Relaxed structures: F-43m BeSe(110) on Cmcm CaPtO3(001)

5 cells of BeSe(110) on 6 of CaPtO3(001), with [1-1-2] along [100]; the film is strained by +1.2% and −2.4% in the plane and +0.8% along its normal. The learned potential PET-MAD placed the film on the substrate, for up to three pairs of terminations. DFT then relaxed up to 6 Å on each side of the interface, with the rest of the substrate held and the rest of the film rigid, and the same atoms of each slab alone.

The interface (50 Be, 36 Ca, 108 O, 36 Pt and 50 Se atoms), relaxed in r2SCAN+rVV10:
280
Lattice="-6.284 0 0 1.571 -14.7734 0 0 0 56" pbc="T T F"
O -4.491 -14.236 7.6
O -2.92 -9.311 7.6
O -1.349 -4.387 7.6
Ca -3.391 -12.296 7.872
Ca -1.82 -7.371 7.872
Ca -0.249 -2.447 7.872
O -4.666 -11.078 9.193
O -1.575 -11.108 9.181
O -3.095 -6.153 9.193
O -0.004 -6.183 9.181
O -4.717 -1.259 9.181
O -1.524 -1.229 9.193
Pt -4.671 -14.749 9.491
Pt -3.1 -9.824 9.491
Pt -1.529 -4.9 9.491
Pt 0.041 -9.899 9.552
Pt -4.673 -4.974 9.552
Pt -3.102 -0.05 9.552
O -3.075 -13.517 9.826
O -1.504 -8.592 9.826
O 0.067 -3.668 9.826
O 0.005 -13.544 9.862
O -4.708 -8.62 9.862
O -3.137 -3.695 9.862
Ca -4.695 -12.355 11.342
Ca -1.579 -12.327 11.297
Ca -3.124 -7.43 11.342
Ca -0.008 -7.402 11.297
Ca -4.721 -2.478 11.297
Ca -1.553 -2.506 11.342
O -3.157 -10.651 11.36
O 0.006 -10.698 11.376
O -4.707 -5.773 11.376
O -1.586 -5.727 11.36
O -3.136 -0.849 11.376
O -0.015 -0.802 11.36
O -3.14 -13.511 12.836
O -0.003 -13.508 12.845
O -4.716 -8.583 12.845
O -1.569 -8.587 12.836
O -3.145 -3.659 12.845
O 0.002 -3.662 12.836
Pt -3.142 -9.849 13.18
Pt 0 -9.849 13.18
Pt -4.713 -4.924 13.18
Pt -1.571 -4.924 13.18
Pt -3.142 0 13.18
Pt 0 0 13.18
O -4.713 -11.12 13.528
O -1.571 -11.12 13.528
O -3.142 -6.195 13.528
O 0 -6.195 13.528
O -4.713 -1.271 13.528
O -1.571 -1.271 13.528
O -4.713 -13.956 15.019
O -1.571 -13.956 15.019
Ca -3.142 -12.299 15.019
Ca 0 -12.299 15.019
O -3.142 -9.031 15.019
O 0 -9.031 15.019
Ca -4.713 -7.375 15.019
Ca -1.571 -7.375 15.019
O -4.713 -4.107 15.019
O -1.571 -4.107 15.019
Ca -3.142 -2.451 15.019
Ca 0 -2.451 15.019
O -4.713 -11.12 16.511
O -1.571 -11.12 16.511
O -3.142 -6.195 16.511
O 0 -6.195 16.511
O -4.713 -1.271 16.511
O -1.571 -1.271 16.511
Pt -3.142 -9.849 16.858
Pt 0 -9.849 16.858
Pt -4.713 -4.924 16.858
Pt -1.571 -4.924 16.858
Pt -3.142 0 16.858
Pt 0 0 16.858
O -3.142 -13.503 17.206
O 0 -13.503 17.206
O -4.713 -8.578 17.206
O -1.571 -8.578 17.206
O -3.142 -3.654 17.206
O 0 -3.654 17.206
Ca -4.713 -12.323 18.698
Ca -1.571 -12.323 18.698
O -3.142 -10.667 18.698
O 0 -10.667 18.698
Ca -3.142 -7.398 18.698
Ca 0 -7.398 18.698
O -4.713 -5.742 18.698
O -1.571 -5.742 18.698
Ca -4.713 -2.474 18.698
Ca -1.571 -2.474 18.698
O -3.142 -0.818 18.698
O 0 -0.818 18.698
O -3.142 -13.503 20.189
O 0 -13.503 20.189
O -4.713 -8.578 20.189
O -1.571 -8.578 20.189
O -3.142 -3.654 20.189
O 0 -3.654 20.189
Pt -3.142 -9.849 20.537
Pt 0 -9.849 20.537
Pt -4.713 -4.924 20.537
Pt -1.571 -4.924 20.537
Pt -3.142 0 20.537
Pt 0 0 20.537
O -4.713 -11.12 20.884
O -1.571 -11.12 20.884
O -3.142 -6.195 20.884
O 0 -6.195 20.884
O -4.713 -1.271 20.884
O -1.571 -1.271 20.884
O -4.713 -13.956 22.376
O -1.571 -13.956 22.376
Ca -3.142 -12.299 22.376
Ca 0 -12.299 22.376
O -3.142 -9.031 22.376
O 0 -9.031 22.376
Ca -4.713 -7.375 22.376
Ca -1.571 -7.375 22.376
O -4.713 -4.107 22.376
O -1.571 -4.107 22.376
Ca -3.142 -2.451 22.376
Ca 0 -2.451 22.376
O -4.713 -11.12 23.868
O -1.571 -11.12 23.868
O -3.142 -6.195 23.868
O 0 -6.195 23.868
O -4.713 -1.271 23.868
O -1.571 -1.271 23.868
Pt 0.002 -9.863 24.2
Pt -3.144 -9.848 24.204
Pt -4.709 -4.927 24.216
Pt -1.568 -4.918 24.222
Pt -6.28 -0.003 24.208
Pt -3.137 -0.017 24.198
O -1.574 -8.588 24.542
O -3.142 -13.524 24.566
O 0.005 -13.525 24.564
O -4.711 -8.592 24.558
O -3.141 -3.664 24.565
O 0.007 -3.658 24.552
Ca -1.557 -12.349 26.041
O -3.161 -10.725 25.986
O 0.009 -10.708 25.995
Ca -0.003 -7.361 26.046
O -3.12 -0.867 25.985
O 0.006 -0.881 26
Ca -4.711 -12.347 26.102
Ca -3.123 -7.345 26.102
O -4.701 -5.717 26.071
O -1.566 -5.677 26.101
Ca -1.544 -2.567 26.097
Ca -4.684 -2.542 26.081
O -1.605 -8.633 27.4
O -3.078 -13.598 27.54
O 0.123 -13.57 27.541
O -4.681 -8.577 27.49
O -3.029 -3.669 27.604
O 0.028 -3.682 27.567
Pt -3.132 -9.868 27.796
Pt -0.019 -9.797 27.818
Pt -6.164 -0.104 27.814
Pt -3.043 -0.07 27.805
Pt -4.645 -4.88 27.911
Pt -1.492 -4.975 28.024
O -4.581 -1.311 28.146
O -1.493 -1.32 28.146
O -4.766 -11.052 28.243
O -1.55 -11.068 28.158
O 0.104 -6.168 28.226
O -3.14 -6.183 28.298
Ca -0.17 -12.242 29.44
Ca -4.894 -7.459 29.474
O -0.089 -9.139 29.62
Ca -3 -2.401 29.557
O -1.296 -14.38 29.72
O -4.503 -4.075 29.771
Be -5.58 -3.465 30.539
Se -1.22 -4.537 30.583
Be -2.09 -14.559 30.945
Se -5.309 -1.196 31.414
Se -3.199 -7.29 31.829
Se 1.037 -10.215 31.916
Be -1.306 -6.321 31.892
Se -1.357 -12.799 32.029
Be -3.37 -9.345 32.404
Be 0.627 -12.189 32.579
Se -1.904 -1.309 33.55
Be -6.046 -0.756 33.55
Se -0.028 -7.098 33.566
Se -4.121 -4.209 33.554
Be -0.019 -9.373 33.69
Be -4.155 -6.382 33.677
Se -4.333 -13.242 33.813
Be -2.297 -12.339 33.889
Se -2.107 -10.132 33.886
Be -2.225 -3.338 34.065
Se -3.148 -7.171 35.528
Be -1.028 -6.465 35.527
Se -0.904 -4.26 35.53
Be -5.037 -3.54 35.475
Se -4.989 -1.33 35.485
Be -2.847 -0.631 35.459
Se -1.21 -13.157 35.602
Be 0.881 -12.399 35.587
Se 0.982 -10.137 35.551
Be -3.209 -9.368 35.625
Se -4.368 -13.121 37.376
Be -2.251 -12.387 37.376
Se -2.169 -10.166 37.376
Be -0.052 -9.432 37.376
Se 0.031 -7.212 37.376
Be -4.136 -6.477 37.376
Se -4.054 -4.257 37.376
Be -1.937 -3.523 37.376
Se -1.854 -1.302 37.376
Be -6.021 -0.568 37.376
Se -1.226 -13.121 39.213
Be 0.891 -12.387 39.213
Se 0.973 -10.166 39.213
Be -3.194 -9.432 39.213
Se -3.111 -7.212 39.213
Be -0.994 -6.477 39.213
Se -0.912 -4.257 39.213
Be -5.079 -3.523 39.213
Se -4.996 -1.302 39.213
Be -2.879 -0.568 39.213
Se -4.368 -13.121 41.05
Se -2.169 -10.166 41.05
Se 0.031 -7.212 41.05
Se -4.054 -4.257 41.05
Se -1.854 -1.302 41.05
Be -2.251 -12.387 41.05
Be -0.052 -9.432 41.05
Be -4.136 -6.477 41.05
Be -1.937 -3.523 41.05
Be -6.021 -0.568 41.05
Se -1.226 -13.121 42.887
Be 0.891 -12.387 42.887
Se 0.973 -10.166 42.887
Be -3.194 -9.432 42.887
Se -3.111 -7.212 42.887
Be -0.994 -6.477 42.887
Se -0.912 -4.257 42.887
Be -5.079 -3.523 42.887
Se -4.996 -1.302 42.887
Be -2.879 -0.568 42.887
Se -4.376 -13.116 44.722
Be -2.259 -12.383 44.697
Se -2.177 -10.161 44.722
Be -0.059 -9.429 44.697
Se 0.023 -7.207 44.722
Be -4.144 -6.474 44.697
Se -4.062 -4.252 44.722
Be -1.945 -3.519 44.697
Se -1.862 -1.297 44.722
Be -6.029 -0.565 44.697
Se -1.227 -13.119 46.536
Se 0.972 -10.164 46.536
Se -3.112 -7.21 46.536
Se -0.913 -4.255 46.536
Se -4.997 -1.3 46.536
Be 0.897 -12.39 46.605
Be -3.188 -9.436 46.605
Be -0.988 -6.481 46.605
Be -5.073 -3.526 46.605
Be -2.874 -0.572 46.605
Be -2.553 -12.165 47.957
Be -0.354 -9.21 47.957
Be -4.438 -6.256 47.957
Be -2.239 -3.301 47.957
Be -0.039 -0.346 47.957
Se -4.441 -13.061 48.504
Se -2.242 -10.107 48.504
Se -0.042 -7.152 48.504
Se -4.127 -4.197 48.504
Se -1.928 -1.243 48.504

The strained slab of F-43m BeSe(110) alone (50 Be and 50 Se atoms), relaxed in r2SCAN+rVV10:
100
Lattice="-6.284 0 0 1.571 -14.7734 0 0 0 30.24" pbc="T T F"
Se -1.209 -13.106 6.74
Se 0.99 -10.152 6.74
Se -3.094 -7.197 6.74
Se -0.895 -4.242 6.74
Se -4.979 -1.288 6.74
Be 0.686 -12.216 7.281
Be -3.399 -9.261 7.281
Be -1.199 -6.307 7.281
Be -5.284 -3.352 7.281
Be -3.085 -0.397 7.281
Be -2.164 -12.427 8.635
Be 0.036 -9.472 8.636
Be -4.049 -6.518 8.635
Be -1.849 -3.563 8.635
Be -5.934 -0.608 8.635
Se -4.284 -13.158 8.712
Se -2.085 -10.203 8.712
Se 0.115 -7.248 8.712
Se -3.97 -4.294 8.711
Se -1.771 -1.339 8.711
Se -1.154 -13.151 10.522
Se 1.046 -10.196 10.522
Se -3.039 -7.242 10.522
Se -0.839 -4.287 10.522
Se -4.924 -1.332 10.522
Be 0.966 -12.42 10.552
Be -3.119 -9.466 10.552
Be -0.92 -6.511 10.552
Be -5.004 -3.556 10.552
Be -2.805 -0.602 10.552
Se -4.287 -13.158 12.364
Be -2.17 -12.424 12.365
Se -2.087 -10.204 12.364
Be 0.03 -9.469 12.365
Se 0.112 -7.249 12.364
Be -4.055 -6.515 12.365
Se -3.972 -4.294 12.364
Be -1.855 -3.56 12.365
Se -1.773 -1.34 12.364
Be -5.94 -0.605 12.365
Se -1.145 -13.158 14.201
Be 0.973 -12.424 14.202
Se 1.055 -10.204 14.201
Be -3.112 -9.469 14.202
Se -3.03 -7.249 14.201
Be -0.913 -6.515 14.202
Se -0.83 -4.294 14.201
Be -4.997 -3.56 14.202
Se -4.915 -1.34 14.201
Be -2.798 -0.605 14.202
Se -4.287 -13.158 16.038
Be -2.17 -12.424 16.039
Se -2.087 -10.204 16.038
Be 0.03 -9.469 16.039
Se 0.112 -7.249 16.038
Be -4.055 -6.515 16.039
Se -3.972 -4.294 16.038
Be -1.855 -3.56 16.039
Se -1.773 -1.34 16.038
Be -5.94 -0.605 16.039
Se -1.145 -13.158 17.875
Be 0.973 -12.424 17.876
Se 1.055 -10.204 17.875
Be -3.112 -9.469 17.876
Se -3.03 -7.249 17.875
Be -0.913 -6.515 17.876
Se -0.83 -4.294 17.875
Be -4.997 -3.56 17.876
Se -4.915 -1.34 17.875
Be -2.798 -0.605 17.876
Se -4.295 -13.153 19.711
Be -2.177 -12.421 19.685
Se -2.095 -10.199 19.711
Be 0.022 -9.466 19.685
Se 0.104 -7.244 19.711
Be -4.062 -6.511 19.685
Se -3.98 -4.289 19.711
Be -1.863 -3.557 19.685
Se -1.781 -1.335 19.711
Be -5.948 -0.602 19.685
Se -1.146 -13.156 21.524
Se 1.054 -10.202 21.524
Se -3.031 -7.247 21.524
Se -0.831 -4.292 21.524
Se -4.916 -1.338 21.524
Be 0.978 -12.428 21.594
Be -3.106 -9.473 21.594
Be -0.907 -6.519 21.594
Be -4.992 -3.564 21.594
Be -2.792 -0.609 21.594
Be -2.471 -12.203 22.945
Be -0.272 -9.248 22.945
Be -4.357 -6.293 22.945
Be -2.157 -3.339 22.945
Be -6.242 -0.384 22.945
Se -4.36 -13.099 23.493
Se -2.16 -10.144 23.493
Se 0.039 -7.189 23.493
Se -4.045 -4.235 23.493
Se -1.846 -1.28 23.493
